Relaxed surfaces of WCs2RbCuS4Se (P21/m)

Miller indices refer to the conventional cell with roughly a = 9.8 Å, b = 7.0 Å, c = 10.2 Å, beta = 107.3°. A slab's termination, or an adsorbate's site, needn't be the most stable one. Unless it was free, the lattice is the bulk crystal's, which may come from another functional.

A (21-1) slab (12 Cs, 6 Cu, 6 Rb, 24 S, 6 Se and 6 W atoms), relaxed in r2SCAN+rVV10 with the first 23 atoms held:
60
Lattice="12.3295 0 0 -1.9915 13.567 0 0 0 28.7684" pbc="T T F"
S 2.994 7.14 12.159
Cu 8.135 2.08 12.4
S -1.045 10.586 12.64
S 6.377 6.208 12.879
S 4.039 2.194 13.286
Rb 1.478 4.413 13.503
W 4.562 7.159 13.685
Cs 4.659 12.797 13.799
S 4.99 9.248 14.171
Se 11.113 6.182 14.324
Se 9.097 2.137 14.444
Cu 10.105 4.159 14.384
Cs 8.538 8.595 14.352
Cs 9.68 13.291 14.417
S 0.899 12.638 14.598
Cs 1.23 9.088 14.969
W 3.319 1.16 15.084
Rb 6.403 3.906 15.266
S 3.842 6.125 15.482
S 1.504 2.111 15.889
S 6.934 11.3 16.129
Cu -0.254 6.239 16.369
S 4.887 1.179 16.609
S 11.72 2.855 7.896
S 2.732 1.866 8.823
Cu 4.166 0.315 9.174
Rb 10.114 0.35 9.322
S 10.578 11.571 9.314
W 0.875 2.923 9.47
S 1.297 5.031 9.934
Cs 0.798 8.897 10.005
Se 3.17 12.017 10.051
Se 7.539 2.271 10.241
Cu 6.375 0.359 10.258
Cs 4.695 4.283 10.473
S 9.21 8.506 10.568
Cs 5.665 9.393 10.607
Cs 9.935 4.911 11.025
W 9.742 10.575 11.067
S -0.002 2.024 11.282
Rb 0.307 13.319 11.525
S 7.956 11.65 11.786
S 10.32 10.339 16.852
S 7.991 6.275 17.268
Rb 5.393 8.496 17.624
W 8.521 11.333 17.653
Cs 10.577 3.408 17.763
Se 2.661 10.358 17.983
S 8.999 13.415 18.149
Cu 1.699 8.338 18.224
Cs 0.16 12.637 18.287
Cs 3.401 4.04 18.428
Se 0.717 6.296 18.384
S 6.9 3.109 18.567
Cs 5.046 12.889 18.793
W 7.372 5.197 19.106
Rb 10.27 7.968 19.241
S 7.793 10.297 19.428
S 5.623 6.165 19.979
S 9.023 5.203 20.526

A (210) slab (12 Cs, 6 Cu, 6 Rb, 24 S, 6 Se and 6 W atoms), relaxed in r2SCAN+rVV10 with the first 35 atoms held:
60
Lattice="10.1702 0 0 2.9789 16.7948 0 0 0 31.2203" pbc="T T F"
S 9.039 7.812 12.553
S 4.11 11.837 12.81
S 11.389 13.952 12.829
W 3.42 13.911 12.89
Cs 7.459 13.687 13.224
Rb 1.791 0.993 13.369
Se 5.113 5.142 13.443
Cu 5.085 2.893 13.667
Se 5.057 0.643 13.89
Rb 8.379 4.792 13.964
Cs 5.691 8.894 14.109
W 9.729 8.669 14.443
S 1.76 8.628 14.504
S 9.039 10.743 14.523
S 4.11 14.769 14.78
S 1.314 4.025 15.106
Cs 11.158 16.52 15.256
Cu 5.085 5.786 15.61
Cs 12.162 11.845 15.965
S 8.856 7.546 16.115
S 9.039 13.597 16.44
S 1.131 0.828 16.698
S 8.411 2.943 16.716
W 10.611 2.902 16.777
Cs 4.48 2.677 17.111
Rb 1.791 6.779 17.257
Se 5.113 10.928 17.33
Cu 5.085 8.678 17.554
Se 5.057 6.429 17.777
Rb 8.379 10.578 17.851
Cs 5.691 14.679 17.996
W 9.729 14.454 18.331
S 11.93 14.413 18.392
S 9.039 16.528 18.41
S 1.131 3.759 18.667
Cs 2.086 0.142 8.37
S 9.207 1.903 8.646
Se 8.141 16.534 9.539
Cs 5.881 3.197 10.186
Rb 11.24 15.941 10.254
W 9.86 2.889 10.488
S 9.136 4.947 10.509
S 1.892 2.856 10.623
S 4.264 15.078 11.24
Cu 5.031 0.206 11.693
Cs 1.929 6.064 12.072
S 8.957 1.838 12.207
Cs 8.292 5.56 19
S 11.425 9.701 19.06
Cu 5.237 11.285 19.524
S 8.996 13.226 20.086
Cu 7.045 12.596 20.627
S 8.349 8.765 20.735
S 11.236 6.633 20.803
W 10.554 8.697 20.813
Cs 4.352 8.174 20.878
Rb 12.209 12.38 20.877
Se 5.25 11.798 21.735
S 11.292 9.704 22.632
Cs 8.194 10.861 23.43

A (11-1) slab (12 Cs, 6 Cu, 6 Rb, 24 S, 6 Se and 6 W atoms), relaxed in r2SCAN+rVV10 with the first 24 atoms held:
60
Lattice="11.8088 0 0 -5.6153 10.661 0 0 0 32.0206" pbc="T T F"
S -3.598 7.862 12.608
Cs 6.717 4.381 13.282
Cu 8.712 1.505 13.464
Cs 5.091 9.291 13.646
S 3.598 5.81 14.32
S 1.247 8.504 14.325
Cs 1.235 3.079 14.407
S -3.598 10.11 15.21
Se 9.837 1.964 15.37
Rb -1.735 7.274 15.388
S 4.702 1.802 15.511
W 2.312 7.052 15.58
Cu 8.712 3.784 16.101
W 3.303 0.515 16.623
S 0.914 5.765 16.692
Rb 7.351 0.293 16.814
Se 7.587 5.603 16.832
S 3.598 8.119 16.992
Cs 4.381 4.488 17.795
S 2.017 1.758 17.882
S -1.247 9.724 17.877
Cs 6.717 8.938 18.556
Cu -3.097 6.062 18.738
Cs -1.102 3.187 18.92
Cs 4.677 4.91 8.8
S 3.234 1.005 8.963
S 1.182 3.937 9.088
Cs 6.996 9.126 9.335
S 8.05 5.678 9.782
Se 3.431 8.191 9.778
Cu 1.149 8.368 9.846
Rb 9.928 2.884 9.947
S -0.924 7.913 10.14
W 2.124 2.345 10.271
Cu 2.686 10.082 10.772
W -2.39 6.637 11.235
S 0.602 1.211 11.395
Se 7.495 1.342 11.574
S 3.533 3.281 11.686
Rb 1.613 6.046 11.81
S -1.44 5.09 12.459
Cs -1.198 10.553 12.533
S 3.621 10.432 19.615
S 6.891 2.465 19.651
Cs 1.242 7.684 19.813
S 2.044 4.077 20.459
Se -1.913 6.399 20.605
Rb 3.902 1.074 20.692
S 4.782 6.371 20.81
W 8.001 1.043 20.908
Cu -3.074 8.21 21.281
W 3.37 5.077 21.906
Se -4.28 9.977 21.918
S 1.029 10.43 22.045
Rb 7.391 4.833 22.141
S 9.337 2.118 22.291
Cs 4.363 9.057 23.007
S 4.429 3.547 23.064
S 2.149 6.291 23.239
Cs 0.872 2.434 23.396
